Relaxed structures: AgIn3P2Se2

In AgIn3P2Se2, every In atom was replaced by Al, Ga or Tl. Each began in the structure of AgIn3P2Se2, and the atoms and the lattice relaxed within its symmetry.

AgIn3P2Se2 (P-4m2), relaxed in LDA (VASP):
{"group": "P-4m2", "cell": {"a": 4.148, "c": 11.929}, "sites": [["Ag", "1a", 0, 0, 0], ["In", "1d", 0, 0, 0.5], ["In", "2f", 0.5, 0.5, 0.2576], ["P", "2g", 0, 0.5, 0.3784], ["Se", "2g", 0, 0.5, 0.8735]]}

AgIn3P2Se2 (P-4m2), relaxed in vdW-DF3-opt1 (Quantum ESPRESSO):
{"group": "P-4m2", "cell": {"a": 4.193, "c": 12.127}, "sites": [["Ag", "1a", 0, 0, 0], ["In", "1d", 0, 0, 0.5], ["In", "2f", 0.5, 0.5, 0.2587], ["P", "2g", 0, 0.5, 0.379], ["Se", "2g", 0, 0.5, 0.8713]]}

AgAl3P2Se2 (P-4m2), relaxed in r2SCAN (our DFT code):
{"group": "P-4m2", "cell": {"a": 3.901, "c": 11.852}, "sites": [["Ag", "1a", 0, 0, 0], ["Al", "1d", 0, 0, 0.5], ["Al", "2f", 0.5, 0.5, 0.271], ["P", "2g", 0, 0.5, 0.3851], ["Se", "2g", 0, 0.5, 0.8483]]}

AgAl3P2Se2 (P-4m2), relaxed in LDA (VASP):
{"group": "P-4m2", "cell": {"a": 3.879, "c": 11.573}, "sites": [["Ag", "1a", 0, 0, 0], ["Al", "1d", 0, 0, 0.5], ["Al", "2f", 0.5, 0.5, 0.2674], ["P", "2g", 0, 0.5, 0.3833], ["Se", "2g", 0, 0.5, 0.8546]]}

AgAl3P2Se2 (P-4m2), relaxed in vdW-DF3-opt1 (Quantum ESPRESSO):
{"group": "P-4m2", "cell": {"a": 3.902, "c": 11.772}, "sites": [["Ag", "1a", 0, 0, 0], ["Al", "1d", 0, 0, 0.5], ["Al", "2f", 0.5, 0.5, 0.2696], ["P", "2g", 0, 0.5, 0.3844], ["Se", "2g", 0, 0.5, 0.8513]]}

AgGa3P2Se2 (P-4m2), relaxed in r2SCAN (our DFT code):
{"group": "P-4m2", "cell": {"a": 3.894, "c": 11.863}, "sites": [["Ag", "1a", 0, 0, 0], ["Ga", "1d", 0, 0, 0.5], ["Ga", "2f", 0.5, 0.5, 0.2731], ["P", "2g", 0, 0.5, 0.3861], ["Se", "2g", 0, 0.5, 0.8491]]}

AgGa3P2Se2 (P-4m2), relaxed in LDA (VASP):
{"group": "P-4m2", "cell": {"a": 3.859, "c": 11.579}, "sites": [["Ag", "1a", 0, 0, 0], ["Ga", "1d", 0, 0, 0.5], ["Ga", "2f", 0.5, 0.5, 0.2702], ["P", "2g", 0, 0.5, 0.3846], ["Se", "2g", 0, 0.5, 0.8545]]}

AgGa3P2Se2 (P-4m2), relaxed in vdW-DF3-opt1 (Quantum ESPRESSO):
{"group": "P-4m2", "cell": {"a": 3.896, "c": 11.777}, "sites": [["Ag", "1a", 0, 0, 0], ["Ga", "1d", 0, 0, 0.5], ["Ga", "2f", 0.5, 0.5, 0.2715], ["P", "2g", 0, 0.5, 0.3853], ["Se", "2g", 0, 0.5, 0.8525]]}

AgTl3P2Se2 (P-4m2), relaxed in PBEsol (our DFT code):
{"group": "P-4m2", "cell": {"a": 4.286, "c": 12.111}, "sites": [["Ag", "1a", 0, 0, 0], ["P", "2g", 0, 0.5, 0.3771], ["Se", "2g", 0, 0.5, 0.8804], ["Tl", "1d", 0, 0, 0.5], ["Tl", "2f", 0.5, 0.5, 0.2551]]}

AgTl3P2Se2 (P-4m2), relaxed in LDA (VASP):
{"group": "P-4m2", "cell": {"a": 4.25, "c": 11.981}, "sites": [["Ag", "1a", 0, 0, 0], ["P", "2g", 0, 0.5, 0.3767], ["Se", "2g", 0, 0.5, 0.8817], ["Tl", "1d", 0, 0, 0.5], ["Tl", "2f", 0.5, 0.5, 0.2544]]}

AgTl3P2Se2 (P-4m2), relaxed in vdW-DF3-opt1 (Quantum ESPRESSO):
{"group": "P-4m2", "cell": {"a": 4.312, "c": 12.171}, "sites": [["Ag", "1a", 0, 0, 0], ["P", "2g", 0, 0.5, 0.377], ["Se", "2g", 0, 0.5, 0.8807], ["Tl", "1d", 0, 0, 0.5], ["Tl", "2f", 0.5, 0.5, 0.2548]]}

AgTl3P2Se2 (P-4m2), held on the lattice of AgIn3P2Se2, relaxed in r2SCAN (our DFT code):
{"group": "P-4m2", "cell": {"a": 4.195, "c": 12.23}, "sites": [["Ag", "1a", 0, 0, 0], ["P", "2g", 0, 0.5, 0.3779], ["Se", "2g", 0, 0.5, 0.8766], ["Tl", "1d", 0, 0, 0.5], ["Tl", "2f", 0.5, 0.5, 0.2567]]}

AgTl3P2Se2 (P-4m2), held on the lattice of AgIn3P2Se2, relaxed in PBEsol (our DFT code):
{"group": "P-4m2", "cell": {"a": 4.181, "c": 12.063}, "sites": [["Ag", "1a", 0, 0, 0], ["P", "2g", 0, 0.5, 0.3772], ["Se", "2g", 0, 0.5, 0.8801], ["Tl", "1d", 0, 0, 0.5], ["Tl", "2f", 0.5, 0.5, 0.2553]]}

AgTl3P2Se2 (P-4m2), held on the lattice of AgIn3P2Se2, relaxed in LDA (VASP):
{"group": "P-4m2", "cell": {"a": 4.148, "c": 11.929}, "sites": [["Ag", "1a", 0, 0, 0], ["P", "2g", 0, 0.5, 0.3769], ["Se", "2g", 0, 0.5, 0.8812], ["Tl", "1d", 0, 0, 0.5], ["Tl", "2f", 0.5, 0.5, 0.2548]]}

AgTl3P2Se2 (P-4m2), held on the lattice of AgIn3P2Se2, relaxed in vdW-DF3-opt1 (Quantum ESPRESSO):
{"group": "P-4m2", "cell": {"a": 4.193, "c": 12.127}, "sites": [["Ag", "1a", 0, 0, 0], ["P", "2g", 0, 0.5, 0.3771], ["Se", "2g", 0, 0.5, 0.8803], ["Tl", "1d", 0, 0, 0.5], ["Tl", "2f", 0.5, 0.5, 0.2551]]}
